Relaxed structures: P4/nmm NaMgAs(001) on P-4m2 InGaSb2(100) [zincblende (110)]

3 cells of NaMgAs(001) on 2 of InGaSb2(100), with [100] along [010]; the film is strained by +1.8% and −2.4% in the plane and +0.4% along its normal. The learned potential PET-MAD placed the film on the substrate, for up to three pairs of terminations. DFT then relaxed up to 6 Å on each side of the interface, with the rest of the substrate held and the rest of the film rigid, and the same atoms of each slab alone.

The interface (18 As, 10 Ga, 10 In, 18 Mg, 18 Na and 20 Sb atoms), relaxed in r2SCAN+rVV10:
94
Lattice="4.4447 0 0 0 12.7764 0 0 0 56" pbc="T T F"
Sb 4.442 1.559 7.026
Sb 4.442 7.947 7.026
Ga 2.219 2.757 7.886
Ga 2.219 9.146 7.886
In 0.003 0.079 9.459
In 0.003 6.468 9.459
Sb 2.222 4.736 9.619
Sb 2.222 11.124 9.619
Sb 0 1.708 11.787
Ga 2.222 3.194 11.787
Sb 0 8.096 11.787
Ga 2.222 9.582 11.787
In 0 0 14.009
Sb 2.222 4.681 14.009
In 0 6.388 14.009
Sb 2.222 11.069 14.009
Sb 0 1.708 16.231
Ga 2.222 3.194 16.231
Sb 0 8.096 16.231
Ga 2.222 9.582 16.231
In 0 0 18.453
Sb 2.222 4.681 18.453
In 0 6.388 18.453
Sb 2.222 11.069 18.453
Sb 0 1.708 20.676
Ga 2.222 3.194 20.676
Sb 0 8.096 20.676
Ga 2.222 9.582 20.676
Sb 2.216 11.189 22.776
Sb 2.219 4.649 22.89
In 4.441 6.366 22.893
In 4.439 0.112 23.026
Ga 2.214 9.73 24.938
Sb 4.436 8.243 25.015
Ga 2.216 3.138 25.09
Sb 4.439 1.657 25.42
In 4.432 6.126 26.769
Sb 2.216 10.919 27.229
Sb 2.21 4.574 27.336
In 4.437 12.496 27.701
Na 2.192 2.277 29.571
Na 2.185 9.797 29.848
Na 2.193 6.116 29.963
As 4.423 12.598 30.561
As 4.419 4.035 30.929
As 4.415 8.139 30.907
Mg 2.198 12.563 32.093
Mg 4.421 1.877 32.345
Mg 4.418 10.387 32.251
Mg 2.197 3.97 32.441
Mg 4.418 6.081 32.525
Mg 2.195 8.203 32.475
As 2.196 10.486 33.779
As 2.198 1.753 33.88
As 2.195 6.105 34.039
Na 4.418 3.978 34.973
Na 4.418 8.237 34.973
Na 4.418 12.495 34.973
Na 2.196 1.848 36.886
Na 2.196 6.107 36.886
Na 2.196 10.366 36.886
As 4.418 3.978 37.936
As 4.418 8.237 37.936
As 4.418 12.495 37.936
Mg 4.419 1.849 39.502
Mg 2.196 3.978 39.472
Mg 4.419 6.107 39.502
Mg 2.196 8.237 39.472
Mg 4.419 10.366 39.502
Mg 2.196 12.496 39.472
As 2.196 1.848 41.038
As 2.196 6.107 41.038
As 2.196 10.366 41.038
Na 4.418 3.978 42.088
Na 4.418 8.237 42.088
Na 4.418 12.495 42.088
Na 2.196 1.848 44.001
Na 2.196 6.107 44.001
Na 2.196 10.366 44.001
As 4.41 3.98 45.016
As 4.41 8.239 45.016
As 4.41 12.498 45.016
Mg 2.187 3.979 46.541
Mg 2.187 8.238 46.541
Mg 2.187 12.497 46.541
Mg 4.407 1.848 46.567
Mg 4.407 6.106 46.567
Mg 4.407 10.365 46.567
As 2.184 1.851 48.121
As 2.184 6.11 48.121
As 2.184 10.369 48.121
Na 4.411 3.982 49.044
Na 4.411 8.241 49.044
Na 4.411 12.499 49.044

The strained slab of P4/nmm NaMgAs(001) alone (18 As, 18 Mg and 18 Na atoms), relaxed in r2SCAN+rVV10:
54
Lattice="4.4447 0 0 0 12.7764 0 0 0 33.6" pbc="T T F"
Na 2.195 1.843 7.183
Na 2.195 6.102 7.183
Na 2.195 10.361 7.183
As 4.416 3.971 8.117
As 4.416 8.23 8.117
As 4.416 12.489 8.117
Mg 4.415 1.842 9.709
Mg 2.193 3.971 9.682
Mg 4.415 6.1 9.709
Mg 2.193 8.23 9.682
Mg 4.415 10.359 9.709
Mg 2.193 12.489 9.682
As 2.193 1.842 11.243
As 2.193 6.1 11.243
As 2.193 10.359 11.243
Na 4.416 3.97 12.282
Na 4.416 8.228 12.282
Na 4.416 12.487 12.282
Na 2.193 1.84 14.195
Na 2.193 6.099 14.195
Na 2.193 10.358 14.195
As 4.416 3.97 15.245
As 4.416 8.228 15.245
As 4.416 12.487 15.245
Mg 4.417 1.84 16.811
Mg 2.194 3.97 16.781
Mg 4.417 6.099 16.811
Mg 2.194 8.229 16.781
Mg 4.417 10.358 16.811
Mg 2.194 12.487 16.781
As 2.194 1.84 18.347
As 2.194 6.099 18.347
As 2.194 10.358 18.347
Na 4.416 3.97 19.397
Na 4.416 8.228 19.397
Na 4.416 12.487 19.397
Na 2.193 1.84 21.31
Na 2.193 6.099 21.31
Na 2.193 10.358 21.31
As 4.408 3.972 22.324
As 4.408 8.23 22.324
As 4.408 12.489 22.324
Mg 2.184 3.971 23.85
Mg 2.184 8.23 23.85
Mg 2.184 12.489 23.85
Mg 4.404 1.839 23.876
Mg 4.404 6.098 23.876
Mg 4.404 10.357 23.876
As 2.182 1.843 25.43
As 2.182 6.101 25.43
As 2.182 10.36 25.43
Na 4.409 3.973 26.353
Na 4.409 8.232 26.353
Na 4.409 12.491 26.353

The interface (18 As, 10 Ga, 10 In, 18 Mg, 18 Na and 20 Sb atoms), relaxed in r2SCAN+rVV10:
94
Lattice="4.4447 0 0 0 12.7764 0 0 0 56" pbc="T T F"
Sb 2.215 4.46 6.765
Sb 2.215 10.848 6.765
In 4.438 5.939 7.515
In 4.438 12.327 7.515
Ga 2.228 3.246 9.147
Ga 2.228 9.634 9.147
Sb 0.003 1.752 9.207
Sb 0.003 8.14 9.207
In 0 0 11.425
Sb 2.222 4.681 11.425
In 0 6.388 11.425
Sb 2.222 11.069 11.425
Sb 0 1.708 13.647
Ga 2.222 3.194 13.647
Sb 0 8.096 13.647
Ga 2.222 9.582 13.647
In 0 0 15.869
Sb 2.222 4.681 15.869
In 0 6.388 15.869
Sb 2.222 11.069 15.869
Sb 0 1.708 18.092
Ga 2.222 3.194 18.092
Sb 0 8.096 18.092
Ga 2.222 9.582 18.092
In 0 0 20.314
Sb 2.222 4.681 20.314
In 0 6.388 20.314
Sb 2.222 11.069 20.314
Ga 2.223 3.173 22.51
Ga 2.223 9.569 22.503
Sb 0.001 1.667 22.587
Sb 0 8.084 22.567
Sb 2.224 4.754 24.679
Sb 2.225 11.033 24.741
In 0.002 6.47 24.882
In 0.003 12.761 24.874
Ga 2.217 2.822 26.457
Ga 2.226 9.063 26.512
Sb 4.44 1.596 27.198
Sb 0.004 7.875 27.381
Na 0.027 5.714 29.968
Na 0.024 10.023 30.058
Na 0.046 1.351 30.208
As 2.257 3.572 31.03
As 2.255 7.845 31.055
As 2.257 12.065 31.105
Mg 0.035 3.589 32.585
Mg 2.256 5.704 32.626
Mg 0.034 7.828 32.601
Mg 2.259 1.446 32.653
Mg 2.256 9.941 32.678
Mg 0.035 12.063 32.665
As 0.036 1.459 34.182
As 0.034 5.697 34.178
As 0.034 9.936 34.22
Na 2.258 3.567 35.238
Na 2.258 7.826 35.238
Na 2.258 12.085 35.238
Na 0.036 1.438 37.151
Na 0.036 5.697 37.151
Na 0.036 9.955 37.151
As 2.258 3.567 38.201
As 2.258 7.826 38.201
As 2.258 12.085 38.201
Mg 0.037 3.567 39.737
Mg 0.037 7.826 39.737
Mg 0.037 12.085 39.737
Mg 2.259 1.438 39.767
Mg 2.259 5.697 39.767
Mg 2.259 9.956 39.767
As 0.036 1.438 41.303
As 0.036 5.697 41.303
As 0.036 9.955 41.303
Na 2.258 3.567 42.353
Na 2.258 7.826 42.353
Na 2.258 12.085 42.353
Na 0.036 1.438 44.266
Na 0.036 5.697 44.266
Na 0.036 9.955 44.266
As 2.25 3.569 45.281
As 2.25 7.828 45.281
As 2.25 12.087 45.281
Mg 2.247 1.437 46.832
Mg 0.027 3.568 46.806
Mg 2.247 5.696 46.832
Mg 0.027 7.827 46.806
Mg 2.247 9.955 46.832
Mg 0.027 12.086 46.806
As 0.025 1.44 48.386
As 0.025 5.699 48.386
As 0.025 9.958 48.386
Na 2.251 3.571 49.309
Na 2.251 7.83 49.309
Na 2.251 12.089 49.309
